Relaxed structures from a DFT study of the gas-phase abstraction Ru(C2H5)Cp(CO)2 + H → Ru(C2H4)Cp(CO)2 + H2

They can include metastable forms and fragments. Learned potentials proposed many of the starting structures.

The reactants' complex (9 C, 11 H, 2 O and 1 Ru atoms, doublet), relaxed in ωB97X-D3(BJ):
23
pbc="F F F"
Ru -0.384 0.64 -0.019
C 1.622 0.138 -0.538
H 2.212 1.034 -0.787
H 2.08 -0.28 0.374
C 1.732 -0.863 -1.687
H 1.332 -0.451 -2.628
H 2.784 -1.144 -1.876
H 1.179 -1.794 -1.485
C -0.593 -1.468 0.771
H 0.239 -2.171 0.743
C -0.869 -0.555 1.825
H -0.322 -0.474 2.763
C -2.04 0.199 1.455
H -2.521 0.969 2.057
C -2.456 -0.238 0.174
H -3.314 0.136 -0.383
C -1.548 -1.267 -0.265
H -1.611 -1.826 -1.197
C -0.512 1.428 -1.701
O -0.603 1.895 -2.746
C 0.311 2.205 0.716
O 0.739 3.157 1.19
H 2.541 0.729 3.245
